Relaxed surfaces of NbCoRu (P63/mmc)

Miller indices refer to the conventional cell with roughly a = 4.3 Å, c = 5.3 Å. A slab's termination, or an adsorbate's site, needn't be the most stable one. Unless it was free, the lattice is the bulk crystal's, which may come from another functional.

A (11-20) slab (8 Co, 8 Nb and 8 Ru atoms), relaxed in RPBE:
24
Lattice="5.3656 0 0 0 7.3989 0 0 0 21.1876" pbc="T T F"
Co 1.341 2.376 7.4
Co 4.024 5.023 7.4
Ru 0 0 7.546
Ru 2.683 0 7.546
Nb 4.024 2.488 7.463
Nb 1.341 4.911 7.463
Nb 1.341 1.212 9.5
Co 4.024 1.3 9.538
Ru 0 3.699 9.466
Ru 2.683 3.699 9.466
Co 1.341 6.099 9.538
Nb 4.024 6.187 9.5
Co 1.341 2.399 11.65
Co 4.024 5 11.65
Ru 0 0 11.722
Ru 2.683 0 11.722
Nb 4.024 2.488 11.688
Nb 1.341 4.911 11.688
Ru 0 3.699 13.642
Ru 2.683 3.699 13.642
Nb 1.341 1.211 13.725
Nb 4.024 6.187 13.725
Co 4.024 1.324 13.788
Co 1.341 6.075 13.788

A (11-20) slab with H added as an adsorbate (8 Co, 1 H, 8 Nb and 8 Ru atoms), relaxed in RPBE with the first 12 atoms held:
25
Lattice="5.3656 0 0 0 7.3989 0 0 0 21.1876" pbc="T T F"
Co 1.341 2.376 6.15
Nb 4.024 2.488 6.213
Nb 1.341 4.911 6.213
Co 4.024 5.023 6.15
Ru 0 0 6.296
Ru 2.683 0 6.296
Nb 1.341 1.212 8.25
Ru 0 3.699 8.216
Ru 2.683 3.699 8.216
Nb 4.024 6.187 8.25
Co 4.024 1.3 8.288
Co 1.341 6.099 8.288
Co 1.328 2.385 10.415
Nb 4.009 2.492 10.436
Nb 1.342 4.903 10.432
Co 4.022 4.996 10.401
Ru 0 7.388 10.472
Ru 2.688 7.396 10.475
Ru 2.658 3.694 12.376
Ru 5.321 3.675 12.418
Nb 1.354 1.186 12.495
Co 4.002 1.3 12.545
Co 1.327 6.054 12.526
Nb 4.022 6.175 12.483
H 5.112 2.152 13.532

A (11-20) slab with H added as an adsorbate (8 Co, 1 H, 8 Nb and 8 Ru atoms), relaxed in RPBE with the first 12 atoms held:
25
Lattice="5.3656 0 0 0 7.3989 0 0 0 21.1876" pbc="T T F"
Co 1.341 2.376 6.15
Nb 4.024 2.488 6.213
Nb 1.341 4.911 6.213
Co 4.024 5.023 6.15
Ru 0 0 6.296
Ru 2.683 0 6.296
Nb 1.341 1.212 8.25
Ru 0 3.699 8.216
Ru 2.683 3.699 8.216
Nb 4.024 6.187 8.25
Co 4.024 1.3 8.288
Co 1.341 6.099 8.288
Co 1.341 2.397 10.407
Nb 1.341 4.908 10.428
Co 4.024 4.996 10.402
Ru 0 0.002 10.465
Ru 2.683 0.002 10.465
Nb 4.024 2.493 10.455
Ru 0.019 3.678 12.412
Ru 2.664 3.678 12.412
Nb 1.341 1.203 12.473
Co 4.024 1.307 12.547
Co 1.341 6.083 12.517
Nb 4.024 6.185 12.466
H 4.024 4.29 13.538

A (11-20) slab with H added as an adsorbate (8 Co, 1 H, 8 Nb and 8 Ru atoms), relaxed in RPBE with the first 12 atoms held:
25
Lattice="5.3656 0 0 0 7.3989 0 0 0 21.1876" pbc="T T F"
Co 1.341 2.376 6.15
Nb 4.024 2.488 6.213
Nb 1.341 4.911 6.213
Co 4.024 5.023 6.15
Ru 0 0 6.296
Ru 2.683 0 6.296
Nb 1.341 1.212 8.25
Ru 0 3.699 8.216
Ru 2.683 3.699 8.216
Nb 4.024 6.187 8.25
Co 4.024 1.3 8.288
Co 1.341 6.099 8.288
Co 1.332 2.397 10.391
Nb 4.02 2.496 10.428
Nb 1.333 4.911 10.439
Co 4.005 5.012 10.404
Ru 2.675 0.007 10.456
Ru 0.001 7.39 10.49
Ru 2.681 3.673 12.381
Ru 5.353 3.752 12.369
Nb 1.354 1.206 12.5
Co 4.061 1.355 12.531
Nb 3.973 6.212 12.505
Co 1.289 6.045 12.618
H 2.285 6.983 13.563

A (11-20) slab with H added as an adsorbate (8 Co, 1 H, 8 Nb and 8 Ru atoms), relaxed in RPBE with the first 12 atoms held:
25
Lattice="5.3656 0 0 0 7.3989 0 0 0 21.1876" pbc="T T F"
Co 1.341 2.376 6.15
Nb 4.024 2.488 6.213
Nb 1.341 4.911 6.213
Co 4.024 5.023 6.15
Ru 0 0 6.296
Ru 2.683 0 6.296
Nb 1.341 1.212 8.25
Ru 0 3.699 8.216
Ru 2.683 3.699 8.216
Nb 4.024 6.187 8.25
Co 4.024 1.3 8.288
Co 1.341 6.099 8.288
Co 1.314 2.416 10.4
Nb 3.99 2.468 10.444
Nb 1.375 4.931 10.444
Co 4.052 4.983 10.4
Ru 0 0 10.48
Ru 2.683 0 10.471
Ru 0 3.699 12.436
Ru 2.683 3.699 12.377
Nb 1.309 1.248 12.472
Co 3.987 1.288 12.54
Co 1.378 6.111 12.54
Nb 4.057 6.151 12.472
H 0 3.699 14.086
